Relaxed structures from a DFT study of the etch step (*C)3Si(OH) + HF(g) → (*C)3SiF + H2O(g) (HF replacing OH) on 4H-SiC(0001), with one OH on each top Si atom

They can include metastable forms, forms that only their symmetry keeps from distorting, and reference structures, such as a clean host or a free molecule. Many lattices were held, and may come from another functional. Learned potentials proposed many of the starting structures, and made any amorphous part.

A slab (48 C, 1 F, 25 H, 12 O and 48 Si atoms), relaxed in r2SCAN+rVV10 with the first 36 atoms held:
134
Lattice="10.6518 0 0 -5.3259 9.2248 0 0 0 27.5" pbc="T T F"
H 0 0 6
H 5.326 0 6
H 2.663 1.538 6
H 7.989 1.538 6
H 0 3.075 6
H 5.326 3.075 6
H -2.663 4.613 6
H 2.663 4.613 6
H 0 6.15 6
H 5.326 6.15 6
H -2.663 7.688 6
H 2.663 7.688 6
C 0 0 7.098
C 5.326 0 7.098
C 2.663 1.537 7.098
C 7.989 1.537 7.098
C 0 3.075 7.098
C 5.326 3.075 7.098
C -2.663 4.612 7.098
C 2.663 4.612 7.098
C 0 6.15 7.098
C 5.326 6.15 7.098
C -2.663 7.687 7.098
C 2.663 7.687 7.098
Si 3.551 0 7.729
Si 8.877 0 7.729
Si 0.888 1.537 7.729
Si 6.214 1.537 7.729
Si -1.775 3.075 7.729
Si 3.551 3.075 7.729
Si 0.888 4.612 7.729
Si 6.213 4.612 7.729
Si -1.775 6.15 7.729
Si 3.551 6.15 7.729
Si -4.438 7.687 7.729
Si 0.888 7.687 7.729
C 8.875 0.004 9.615
C 0.887 1.542 9.616
C 6.216 1.535 9.616
C -1.777 3.077 9.621
C 3.555 3.075 9.612
C 0.887 4.611 9.614
C 6.217 4.612 9.618
C -1.778 6.148 9.618
C 3.554 6.151 9.612
C -4.44 7.69 9.615
C 0.885 7.684 9.612
C -1.777 9.222 9.612
Si -0.002 0.006 10.241
Si 2.665 1.538 10.237
Si 5.332 3.072 10.245
Si 2.665 4.613 10.234
Si -0.003 6.145 10.244
Si 5.331 6.15 10.244
Si -2.666 7.685 10.246
Si 2.662 7.688 10.234
Si -0.002 9.222 10.238
Si 7.989 1.541 10.255
Si -0.004 3.078 10.253
Si -2.663 4.612 10.259
C -0.003 0.008 12.121
C 2.667 1.539 12.112
C 7.988 1.543 12.147
C -0.004 3.08 12.143
C 5.334 3.07 12.127
C 2.665 4.615 12.108
C -0.004 6.143 12.125
C 5.333 6.149 12.128
C -2.668 7.685 12.129
C 2.66 7.689 12.108
C -0.003 9.219 12.115
C -2.662 4.612 12.154
Si 1.774 0.007 12.748
Si 1.782 3.078 12.743
Si 4.439 4.605 12.74
Si 1.775 6.151 12.741
Si 4.434 7.693 12.734
Si 1.768 9.221 12.75
Si -0.887 1.541 12.784
Si 4.442 1.532 12.751
Si 7.102 3.082 12.8
Si -0.892 4.617 12.799
Si -3.543 6.146 12.793
Si -0.891 7.681 12.752
C 1.776 0.018 14.631
C 4.448 1.52 14.639
C 1.801 3.083 14.617
C 4.444 4.598 14.622
C 1.78 6.151 14.625
C -0.894 7.671 14.634
C 4.427 7.694 14.614
C 1.761 9.208 14.629
C -0.884 1.539 14.694
C 7.096 3.067 14.712
C -0.88 4.615 14.711
C -3.542 6.137 14.704
Si 2.684 1.551 15.236
Si 2.678 4.624 15.222
Si 5.3 6.156 15.183
Si 2.655 7.684 15.237
Si -5.314 9.212 15.248
Si 7.974 1.496 15.284
Si 0.052 3.073 15.287
Si 5.32 3.055 15.271
Si 0.01 6.15 15.261
Si -2.659 7.709 15.253
Si -0.005 9.2 15.254
Si 8.01 4.55 15.458
F -1.922 3.457 16.741
O 7.865 1.133 16.904
O 2.791 1.628 16.887
O 0.483 3.021 16.901
O 5.339 3.066 16.921
O 2.826 4.745 16.876
O 0.047 6.097 16.918
O 5.203 6.161 16.876
O 2.667 7.7 16.893
O -2.577 7.884 16.902
O -5.196 9.087 16.901
O -0.025 9.086 16.905
O 7.406 5.17 17.09
H 6.453 5.603 17.156
H 4.405 5.673 17.183
H -3.354 8.359 17.246
H 2.421 8.59 17.22
H -0.929 8.901 17.223
H 2.004 2.079 17.252
H 4.555 2.634 17.301
H 2.011 5.063 17.297
H 0.246 6.962 17.31
H 4.763 8.53 17.286
H 8.049 1.874 17.486
H -0.26 3.168 17.494
H 7.513 4.498 17.772

A slab (48 C, 1 F, 25 H, 12 O and 48 Si atoms), relaxed in r2SCAN+rVV10 with the first 36 atoms held:
134
Lattice="10.6518 0 0 -5.3259 9.2248 0 0 0 27.5" pbc="T T F"
H 0 0 6
H 5.326 0 6
H 2.663 1.538 6
H 7.989 1.538 6
H 0 3.075 6
H 5.326 3.075 6
H -2.663 4.613 6
H 2.663 4.613 6
H 0 6.15 6
H 5.326 6.15 6
H -2.663 7.688 6
H 2.663 7.688 6
C 0 0 7.098
C 5.326 0 7.098
C 2.663 1.537 7.098
C 7.989 1.537 7.098
C 0 3.075 7.098
C 5.326 3.075 7.098
C -2.663 4.612 7.098
C 2.663 4.612 7.098
C 0 6.15 7.098
C 5.326 6.15 7.098
C -2.663 7.687 7.098
C 2.663 7.687 7.098
Si 3.551 0 7.729
Si 8.877 0 7.729
Si 0.888 1.537 7.729
Si 6.214 1.537 7.729
Si -1.775 3.075 7.729
Si 3.551 3.075 7.729
Si 0.888 4.612 7.729
Si 6.213 4.612 7.729
Si -1.775 6.15 7.729
Si 3.551 6.15 7.729
Si -4.438 7.687 7.729
Si 0.888 7.687 7.729
C 8.875 0.003 9.616
C 0.887 1.542 9.614
C 6.215 1.537 9.616
C 3.554 3.073 9.614
C 8.875 3.075 9.62
C 0.887 4.613 9.614
C 6.216 4.613 9.619
C -1.778 6.146 9.618
C 3.555 6.15 9.613
C -4.439 7.691 9.616
C 0.886 7.686 9.611
C -1.777 9.22 9.614
Si -0.001 0.007 10.242
Si 2.664 1.535 10.237
Si -0.004 3.079 10.249
Si 5.331 3.075 10.246
Si 2.665 4.612 10.235
Si -0.002 6.149 10.242
Si 5.331 6.152 10.247
Si -2.666 7.683 10.247
Si 2.662 7.686 10.236
Si -0.001 9.224 10.239
Si 7.988 1.54 10.254
Si 7.988 4.61 10.259
C -0.003 0.012 12.122
C 5.325 0 12.118
C 2.664 1.531 12.114
C 7.986 1.54 12.145
C -0.003 3.083 12.135
C 5.332 3.076 12.129
C 2.665 4.61 12.11
C -0.003 6.151 12.121
C 5.334 6.155 12.132
C -2.667 7.679 12.132
C 2.66 7.683 12.112
C 7.989 4.605 12.152
Si 4.439 1.539 12.749
Si 1.779 3.071 12.742
Si 4.439 4.613 12.745
Si 1.773 6.142 12.742
Si 4.434 7.7 12.737
Si -0.889 1.549 12.779
Si 7.1 3.074 12.804
Si -0.89 4.623 12.788
Si -3.541 6.136 12.796
Si -0.888 7.689 12.753
Si -3.554 9.221 12.751
Si 1.773 9.217 12.753
C 4.443 1.539 14.636
C 1.797 3.062 14.614
C 4.444 4.622 14.629
C 1.779 6.13 14.631
C -0.888 7.695 14.642
C 4.43 7.717 14.618
C -3.553 9.22 14.641
C 1.772 9.196 14.636
C -0.884 1.559 14.683
C 7.09 3.05 14.717
C -0.872 4.637 14.686
C 7.116 6.122 14.707
Si 5.332 0.007 15.241
Si 2.68 1.529 15.233
Si 2.68 4.595 15.23
Si 5.306 6.18 15.199
Si 2.665 7.661 15.228
Si 0.009 0.016 15.25
Si 7.993 1.49 15.308
Si 0.045 3.091 15.281
Si 5.317 3.08 15.269
Si 0.013 6.17 15.251
Si -2.656 7.689 15.253
Si 8.015 4.533 15.455
F -1.896 3.516 16.666
O 0.108 0.018 16.907
O 5.432 0.057 16.896
O 8.054 1.184 16.938
O 2.809 1.505 16.886
O 0.469 3.053 16.911
O 5.324 3.134 16.925
O 2.768 4.541 16.885
O 0.107 6.252 16.911
O 5.231 6.29 16.865
O 2.763 7.537 16.888
O -2.53 7.741 16.905
H 7.28 0.681 17.242
H 1.961 4.125 17.244
O 7.319 5.064 17.162
H 6.486 5.637 17.235
H 4.406 6.684 17.212
H 9.911 0.26 17.317
H 4.665 0.484 17.31
H 1.952 1.645 17.318
H 4.469 3.437 17.275
H -0.585 6.802 17.311
H 1.992 7.073 17.26
H -3.29 8.14 17.352
H -0.303 3.184 17.474
H 7.119 4.235 17.626

A slab (48 C, 1 F, 25 H, 12 O and 48 Si atoms), relaxed in r2SCAN+rVV10 with the first 36 atoms held:
134
Lattice="10.6518 0 0 -5.3259 9.2248 0 0 0 27.5" pbc="T T F"
H 0 0 6
H 5.326 0 6
H 2.663 1.538 6
H 7.989 1.538 6
H 0 3.075 6
H 5.326 3.075 6
H -2.663 4.613 6
H 2.663 4.613 6
H 0 6.15 6
H 5.326 6.15 6
H -2.663 7.688 6
H 2.663 7.688 6
C 0 0 7.098
C 5.326 0 7.098
C 2.663 1.537 7.098
C 7.989 1.537 7.098
C 0 3.075 7.098
C 5.326 3.075 7.098
C -2.663 4.612 7.098
C 2.663 4.612 7.098
C 0 6.15 7.098
C 5.326 6.15 7.098
C -2.663 7.687 7.098
C 2.663 7.687 7.098
Si 3.551 0 7.729
Si 8.877 0 7.729
Si 0.888 1.537 7.729
Si 6.214 1.537 7.729
Si -1.775 3.075 7.729
Si 3.551 3.075 7.729
Si 0.888 4.612 7.729
Si 6.213 4.612 7.729
Si -1.775 6.15 7.729
Si 3.551 6.15 7.729
Si -4.438 7.687 7.729
Si 0.888 7.687 7.729
C 8.877 0 9.616
C 0.888 1.539 9.614
C 6.214 1.539 9.614
C -1.776 3.076 9.617
C 3.551 3.073 9.615
C 0.888 4.613 9.613
C 6.214 4.614 9.616
C -1.776 6.149 9.616
C 3.552 6.149 9.616
C -4.438 7.688 9.616
C 0.888 7.688 9.613
C -1.776 9.222 9.616
Si 0.001 0.002 10.244
Si 5.327 0.002 10.242
Si 2.663 1.534 10.244
Si 7.989 1.537 10.244
Si 0 3.076 10.242
Si 5.327 3.075 10.243
Si 2.663 4.61 10.241
Si 7.987 4.613 10.248
Si 0 6.151 10.241
Si 5.328 6.152 10.246
Si -2.664 7.684 10.247
Si 2.663 7.687 10.242
C 0.002 0.004 12.126
C 5.327 0.005 12.121
C 2.662 1.531 12.125
C 7.989 1.536 12.127
C 0 3.079 12.123
C 5.328 3.078 12.125
C 2.663 4.607 12.12
C 7.987 4.613 12.137
C 0.001 6.153 12.121
C 5.327 6.154 12.131
C -2.664 7.682 12.131
C 2.663 7.685 12.122
Si -0.886 1.542 12.759
Si 4.438 1.542 12.759
Si 1.777 3.068 12.756
Si 7.1 3.07 12.765
Si -0.884 4.618 12.757
Si 4.437 4.615 12.757
Si 1.776 6.144 12.754
Si 7.099 6.15 12.778
Si -0.885 7.694 12.757
Si 4.437 7.695 12.758
Si -3.548 9.217 12.768
Si 1.775 9.221 12.758
C -0.881 1.551 14.649
C 4.442 1.552 14.644
C 1.78 3.058 14.644
C 4.438 4.622 14.64
C 1.782 6.134 14.641
C -0.877 7.704 14.634
C 4.439 7.705 14.644
C 7.105 3.064 14.666
C -0.88 4.627 14.651
C 7.097 6.142 14.696
C -3.542 9.204 14.662
C 1.782 9.216 14.65
Si -2.652 4.601 15.233
Si 2.669 7.673 15.249
Si 0.014 0.013 15.262
Si 5.338 0.021 15.256
Si 2.676 1.519 15.264
Si 8.006 1.523 15.263
Si 0.016 3.087 15.252
Si 5.327 3.092 15.274
Si 2.67 4.592 15.254
Si 0.016 6.176 15.255
Si 5.307 6.162 15.265
Si -2.633 7.678 15.299
F -2.566 4.568 16.849
O 0.114 0.073 16.909
O 5.457 0.098 16.902
O 2.773 1.459 16.911
O 8.141 1.491 16.911
O 0.149 3.143 16.902
O 5.388 3.139 16.912
O 2.748 4.524 16.903
O 5.229 6.214 16.915
O 0.109 6.27 16.904
O 2.773 7.596 16.902
O -2.388 7.66 16.914
H 4.401 6.636 17.22
H 4.646 0.428 17.322
H 9.954 0.389 17.336
H 1.985 1.068 17.324
H 4.587 3.505 17.318
H 1.953 4.133 17.304
H -0.639 6.784 17.26
H 1.967 7.241 17.312
H 7.312 1.261 17.362
H -0.671 3.319 17.381
H -2.949 7.238 17.627
H 6.291 6.16 18.276
H -3.096 5.565 18.893
O -3.601 6.385 18.854

A slab (48 C, 1 F, 25 H, 12 O and 48 Si atoms), relaxed in r2SCAN+rVV10 with the first 36 atoms held:
134
Lattice="10.6518 0 0 -5.3259 9.2248 0 0 0 27.5" pbc="T T F"
H 0 0 6
H 5.326 0 6
H 2.663 1.538 6
H 7.989 1.538 6
H 0 3.075 6
H 5.326 3.075 6
H -2.663 4.613 6
H 2.663 4.613 6
H 0 6.15 6
H 5.326 6.15 6
H -2.663 7.688 6
H 2.663 7.688 6
C 0 0 7.098
C 5.326 0 7.098
C 2.663 1.537 7.098
C 7.989 1.537 7.098
C 0 3.075 7.098
C 5.326 3.075 7.098
C -2.663 4.612 7.098
C 2.663 4.612 7.098
C 0 6.15 7.098
C 5.326 6.15 7.098
C -2.663 7.687 7.098
C 2.663 7.687 7.098
Si 3.551 0 7.729
Si 8.877 0 7.729
Si 0.888 1.537 7.729
Si 6.214 1.537 7.729
Si -1.775 3.075 7.729
Si 3.551 3.075 7.729
Si 0.888 4.612 7.729
Si 6.213 4.612 7.729
Si -1.775 6.15 7.729
Si 3.551 6.15 7.729
Si -4.438 7.687 7.729
Si 0.888 7.687 7.729
C 3.552 -0.001 9.614
C 0.887 1.54 9.616
C 6.215 1.538 9.615
C -1.775 3.074 9.616
C 3.551 3.074 9.614
C 0.887 4.614 9.616
C 6.215 4.614 9.615
C -1.775 6.149 9.616
C 3.551 6.149 9.613
C -4.437 7.69 9.614
C 0.887 7.686 9.617
C 3.551 9.223 9.615
Si 0 0.003 10.244
Si 5.327 0.001 10.244
Si 2.664 1.536 10.242
Si 7.99 1.535 10.244
Si -0.001 3.078 10.247
Si 5.327 3.076 10.241
Si -2.661 4.611 10.246
Si 2.663 4.612 10.242
Si -0.001 6.149 10.249
Si 5.326 6.153 10.24
Si -2.662 7.687 10.243
Si 2.663 7.685 10.243
C 0.001 0.006 12.126
C 5.328 0.003 12.125
C 2.664 1.532 12.122
C 7.992 1.532 12.127
C 0 3.082 12.132
C 5.327 3.079 12.121
C -2.66 4.608 12.131
C 2.664 4.61 12.12
C -0.002 6.15 12.136
C 5.327 6.157 12.119
C -2.661 7.685 12.124
C 2.662 7.682 12.125
Si -0.884 1.545 12.767
Si 4.439 1.543 12.755
Si 1.78 3.07 12.756
Si 7.102 3.067 12.756
Si -0.888 4.615 12.78
Si 4.44 4.62 12.752
Si 1.776 6.143 12.762
Si 7.101 6.148 12.753
Si -0.886 7.693 12.763
Si 4.438 7.695 12.757
Si -3.55 9.219 12.76
Si 1.777 9.218 12.761
C 4.447 1.553 14.645
C 1.79 3.059 14.636
C 7.105 3.056 14.645
C 4.448 4.632 14.638
C 7.105 6.141 14.639
C 4.443 7.706 14.644
C -0.877 1.557 14.66
C -0.888 4.622 14.699
C 1.781 6.131 14.653
C -0.879 7.705 14.654
C -3.544 9.209 14.652
C 1.784 9.209 14.653
Si 5.333 3.094 15.244
Si 0.013 0.017 15.265
Si 5.342 0.021 15.262
Si 2.679 1.52 15.255
Si 8.006 1.519 15.263
Si 0.033 3.084 15.289
Si 2.683 4.59 15.254
Si 7.977 4.6 15.25
Si 0.016 6.174 15.276
Si 5.335 6.174 15.252
Si -2.648 7.67 15.261
Si 2.677 7.667 15.261
O 0.115 0.069 16.912
O 5.442 0.102 16.91
O 2.814 1.443 16.901
O 8.117 1.463 16.91
O 0.293 3.095 16.908
O 5.44 3.188 16.898
O 2.804 4.508 16.9
O 7.868 4.548 16.918
O 5.427 6.245 16.9
O 0.134 6.254 16.921
O -2.537 7.578 16.907
O 2.789 7.592 16.909
H 7.009 4.152 17.191
H 9.966 0.421 17.334
H 4.636 0.461 17.319
H 7.319 1.121 17.343
H 1.994 1.164 17.339
H 4.631 3.55 17.302
H 2.017 4.096 17.3
H 4.628 6.62 17.306
H -3.348 7.249 17.329
H 1.997 7.215 17.327
H -0.632 6.664 17.353
H -0.348 3.378 17.594
H -1.885 4.344 18.086
F -1.252 4.096 18.785

A slab (48 C, 1 F, 25 H, 12 O and 48 Si atoms), relaxed in r2SCAN+rVV10 with the first 36 atoms held:
134
Lattice="10.6518 0 0 -5.3259 9.2248 0 0 0 27.5" pbc="T T F"
H 0 0 6
H 5.326 0 6
H 2.663 1.538 6
H 7.989 1.538 6
H 0 3.075 6
H 5.326 3.075 6
H -2.663 4.613 6
H 2.663 4.613 6
H 0 6.15 6
H 5.326 6.15 6
H -2.663 7.688 6
H 2.663 7.688 6
C 0 0 7.098
C 5.326 0 7.098
C 2.663 1.537 7.098
C 7.989 1.537 7.098
C 0 3.075 7.098
C 5.326 3.075 7.098
C -2.663 4.612 7.098
C 2.663 4.612 7.098
C 0 6.15 7.098
C 5.326 6.15 7.098
C -2.663 7.687 7.098
C 2.663 7.687 7.098
Si 3.551 0 7.729
Si 8.877 0 7.729
Si 0.888 1.537 7.729
Si 6.214 1.537 7.729
Si -1.775 3.075 7.729
Si 3.551 3.075 7.729
Si 0.888 4.612 7.729
Si 6.213 4.612 7.729
Si -1.775 6.15 7.729
Si 3.551 6.15 7.729
Si -4.438 7.687 7.729
Si 0.888 7.687 7.729
C 3.551 0.001 9.613
C 8.876 0.002 9.615
C 0.887 1.539 9.616
C 6.215 1.536 9.616
C -1.776 3.075 9.618
C 3.553 3.076 9.614
C 0.887 4.611 9.615
C 6.215 4.611 9.617
C -1.776 6.149 9.617
C 3.551 6.151 9.612
C -4.439 7.688 9.614
C 0.886 7.684 9.616
Si -0.002 0.001 10.244
Si 2.664 1.539 10.24
Si 7.989 1.538 10.248
Si -0.002 3.075 10.248
Si 5.329 3.073 10.244
Si -2.662 4.612 10.249
Si 2.664 4.614 10.24
Si -0.001 6.145 10.246
Si 5.326 6.15 10.24
Si -2.663 7.689 10.24
Si 2.662 7.689 10.241
Si 0 9.223 10.243
C 10.65 0 12.125
C 2.665 1.542 12.119
C 7.99 1.539 12.134
C -0.002 3.075 12.134
C 5.33 3.07 12.127
C -2.662 4.613 12.139
C 2.664 4.616 12.117
C -0.001 6.142 12.131
C 5.326 6.148 12.119
C -2.664 7.692 12.119
C 2.662 7.691 12.12
C -0.001 9.22 12.123
Si 1.775 0.008 12.752
Si 7.098 0 12.761
Si -0.887 1.536 12.772
Si 4.439 1.532 12.758
Si 1.779 3.081 12.753
Si 7.103 3.074 12.774
Si -0.887 4.608 12.78
Si 4.439 4.607 12.751
Si -3.553 6.159 12.753
Si 1.778 6.154 12.755
Si -0.89 7.681 12.757
Si 4.437 7.684 12.754
C 1.778 0.02 14.637
C 4.443 1.525 14.647
C 1.786 3.091 14.636
C 4.444 4.6 14.634
C -3.552 6.172 14.641
C 1.78 6.162 14.64
C -0.891 7.673 14.641
C 4.438 7.676 14.642
C 7.095 0.004 14.651
C -0.883 1.532 14.669
C 7.107 3.08 14.679
C -0.887 4.602 14.701
Si 2.674 1.557 15.248
Si -2.676 4.639 15.249
Si 2.678 4.632 15.247
Si 5.326 6.136 15.24
Si 7.989 1.527 15.282
Si 0.031 3.06 15.279
Si 5.325 3.06 15.277
Si 0.01 6.15 15.276
Si -2.658 7.713 15.255
Si 2.666 7.698 15.261
Si -5.313 9.208 15.257
Si -0.004 9.208 15.262
O 7.964 1.318 16.907
O 2.774 1.618 16.899
O 0.277 3.019 16.904
O 5.356 3.053 16.916
O 2.803 4.726 16.894
O 7.88 4.755 16.921
O 0.063 6.092 16.923
O 5.435 6.055 16.897
O -2.593 7.801 16.902
O 2.713 7.754 16.915
O -5.178 9.103 16.904
O 0.011 9.097 16.913
H 7.048 5.199 17.204
H 1.976 2.002 17.302
H 4.567 2.658 17.319
H 1.993 5.043 17.323
H 4.66 5.624 17.299
H 0.179 6.96 17.338
H -3.4 8.194 17.279
H 2.359 8.591 17.264
H 4.714 8.676 17.327
H -0.883 9.004 17.284
H 8.154 2.012 17.562
H -0.442 3.078 17.56
H -2.235 3.978 17.917
F -1.825 3.284 18.536

A slab (48 C, 1 F, 25 H, 12 O and 48 Si atoms), relaxed in r2SCAN+rVV10 with the first 36 atoms held:
134
Lattice="10.6518 0 0 -5.3259 9.2248 0 0 0 27.5" pbc="T T F"
H 0 0 6
H 5.326 0 6
H 2.663 1.538 6
H 7.989 1.538 6
H 0 3.075 6
H 5.326 3.075 6
H -2.663 4.613 6
H 2.663 4.613 6
H 0 6.15 6
H 5.326 6.15 6
H -2.663 7.688 6
H 2.663 7.688 6
C 0 0 7.098
C 5.326 0 7.098
C 2.663 1.537 7.098
C 7.989 1.537 7.098
C 0 3.075 7.098
C 5.326 3.075 7.098
C -2.663 4.612 7.098
C 2.663 4.612 7.098
C 0 6.15 7.098
C 5.326 6.15 7.098
C -2.663 7.687 7.098
C 2.663 7.687 7.098
Si 3.551 0 7.729
Si 8.877 0 7.729
Si 0.888 1.537 7.729
Si 6.214 1.537 7.729
Si -1.775 3.075 7.729
Si 3.551 3.075 7.729
Si 0.888 4.612 7.729
Si 6.213 4.612 7.729
Si -1.775 6.15 7.729
Si 3.551 6.15 7.729
Si -4.438 7.687 7.729
Si 0.888 7.687 7.729
C 3.551 0.001 9.613
C 8.877 0.001 9.615
C 0.887 1.537 9.616
C 6.215 1.536 9.615
C -1.775 3.076 9.616
C 3.551 3.076 9.614
C 0.887 4.611 9.616
C 6.215 4.612 9.615
C -1.775 6.151 9.616
C 3.551 6.151 9.614
C -4.438 7.688 9.615
C 0.887 7.684 9.616
Si 0 0 10.245
Si 2.663 1.539 10.242
Si 7.99 1.538 10.245
Si -0.001 3.074 10.247
Si 5.327 3.073 10.241
Si -2.661 4.614 10.245
Si 2.663 4.614 10.243
Si 0 6.146 10.247
Si 5.326 6.149 10.242
Si -2.662 7.69 10.242
Si 2.663 7.688 10.244
Si 0.001 9.222 10.243
C 2.664 1.541 12.121
C 7.992 1.541 12.127
C 0 3.072 12.132
C 5.327 3.071 12.121
C -2.661 4.616 12.13
C 2.664 4.617 12.123
C -0.001 6.142 12.132
C 5.327 6.147 12.123
C -2.661 7.693 12.123
C 2.663 7.69 12.125
C 0.001 9.219 12.123
C 5.326 9.222 12.128
Si 1.776 0.007 12.759
Si 7.102 0.004 12.759
Si -0.886 1.533 12.771
Si 4.439 1.531 12.754
Si 1.779 3.08 12.758
Si 7.1 3.079 12.757
Si -0.888 4.605 12.775
Si 4.439 4.607 12.755
Si -3.55 6.158 12.754
Si 1.776 6.154 12.763
Si -0.886 7.682 12.759
Si 4.438 7.682 12.76
C 1.783 0.017 14.649
C 7.108 0.014 14.646
C 4.446 1.521 14.641
C 1.788 3.09 14.641
C 7.104 3.088 14.646
C 4.447 4.598 14.642
C -3.545 6.17 14.644
C -0.881 7.674 14.65
C -0.879 1.526 14.667
C -0.887 4.596 14.686
C 1.78 6.163 14.655
C 4.444 7.673 14.652
Si -2.669 4.629 15.244
Si 5.336 6.133 15.249
Si 2.681 1.557 15.255
Si 8 1.553 15.266
Si 0.029 3.054 15.286
Si 5.335 3.055 15.256
Si 2.68 4.628 15.257
Si 0.015 6.141 15.271
Si -2.648 7.711 15.255
Si 2.676 7.706 15.264
Si -5.31 9.208 15.269
Si 0.015 9.211 15.255
O 2.794 1.625 16.903
O 8.085 1.618 16.905
O 0.274 3.009 16.907
O 5.424 2.988 16.904
O -2.709 4.745 16.917
O 2.821 4.704 16.903
O 5.463 6.043 16.901
O 0.152 6.113 16.918
O -2.54 7.771 16.906
O 2.791 7.781 16.91
O -5.176 9.122 16.912
O 0.119 9.158 16.905
H 7.108 5.172 17.213
H 7.258 1.881 17.34
H 1.991 2 17.308
H 4.613 2.636 17.308
H 2.008 4.989 17.349
H 4.664 5.681 17.321
H -3.338 8.137 17.323
H 1.983 8.111 17.335
H -0.702 8.863 17.329
H -0.671 6.002 17.413
H 4.655 8.853 17.355
H -0.446 2.995 17.566
H -2.059 4.024 18.09
F -1.523 3.631 18.795
